Relaxed structures: Na5PF2

In Na5PF2 at 12 GPa, every P atom was replaced by N, As or Sb. Each began in the structure of Na5PF2, and the atoms and the lattice relaxed at 12 GPa within its symmetry.

Na5PF2 (P4/mmm), at 12 GPa, relaxed in PBE+D3(BJ) (VASP):
{"group": "P4/mmm", "cell": {"a": 4.217, "c": 6.614}, "sites": [["F", "2h", 0.5, 0.5, 0.1782], ["Na", "1d", 0.5, 0.5, 0.5], ["Na", "4i", 0, 0.5, 0.2292], ["P", "1b", 0, 0, 0.5]]}

Na5PF2 (P4/mmm), at 12 GPa, relaxed in LDA (SIESTA):
{"group": "P4/mmm", "cell": {"a": 4.184, "c": 6.566}, "sites": [["F", "2h", 0.5, 0.5, 0.1789], ["Na", "1d", 0.5, 0.5, 0.5], ["Na", "4i", 0, 0.5, 0.2292], ["P", "1b", 0, 0, 0.5]]}

Na5NF2 (P4/mmm), at 12 GPa, relaxed in PBE+D3(BJ) (VASP):
{"group": "P4/mmm", "cell": {"a": 4.0, "c": 6.541}, "sites": [["F", "2h", 0.5, 0.5, 0.1765], ["N", "1b", 0, 0, 0.5], ["Na", "1d", 0.5, 0.5, 0.5], ["Na", "4i", 0, 0.5, 0.2601]]}

Na5NF2 (P4/mmm), at 12 GPa, relaxed in LDA (SIESTA):
{"group": "P4/mmm", "cell": {"a": 3.962, "c": 6.464}, "sites": [["F", "2h", 0.5, 0.5, 0.1773], ["N", "1b", 0, 0, 0.5], ["Na", "1d", 0.5, 0.5, 0.5], ["Na", "4i", 0, 0.5, 0.2609]]}

Na5AsF2 (P4/mmm), at 12 GPa, relaxed in PBE+D3(BJ) (VASP):
{"group": "P4/mmm", "cell": {"a": 4.251, "c": 6.661}, "sites": [["As", "1b", 0, 0, 0.5], ["F", "2h", 0.5, 0.5, 0.1787], ["Na", "1d", 0.5, 0.5, 0.5], ["Na", "4i", 0, 0.5, 0.2217]]}

Na5AsF2 (P4/mmm), at 12 GPa, relaxed in LDA (SIESTA):
{"group": "P4/mmm", "cell": {"a": 4.213, "c": 6.616}, "sites": [["As", "1b", 0, 0, 0.5], ["F", "2h", 0.5, 0.5, 0.1792], ["Na", "1d", 0.5, 0.5, 0.5], ["Na", "4i", 0, 0.5, 0.2228]]}

Na5SbF2 (P4/mmm), at 12 GPa, relaxed in PBE+D3(BJ) (VASP):
{"group": "P4/mmm", "cell": {"a": 4.314, "c": 6.852}, "sites": [["F", "2h", 0.5, 0.5, 0.1794], ["Na", "1d", 0.5, 0.5, 0.5], ["Na", "4i", 0, 0.5, 0.2047], ["Sb", "1b", 0, 0, 0.5]]}

Na5SbF2 (P4/mmm), at 12 GPa, relaxed in LDA (SIESTA):
{"group": "P4/mmm", "cell": {"a": 4.275, "c": 6.813}, "sites": [["F", "2h", 0.5, 0.5, 0.1799], ["Na", "1d", 0.5, 0.5, 0.5], ["Na", "4i", 0, 0.5, 0.2065], ["Sb", "1b", 0, 0, 0.5]]}
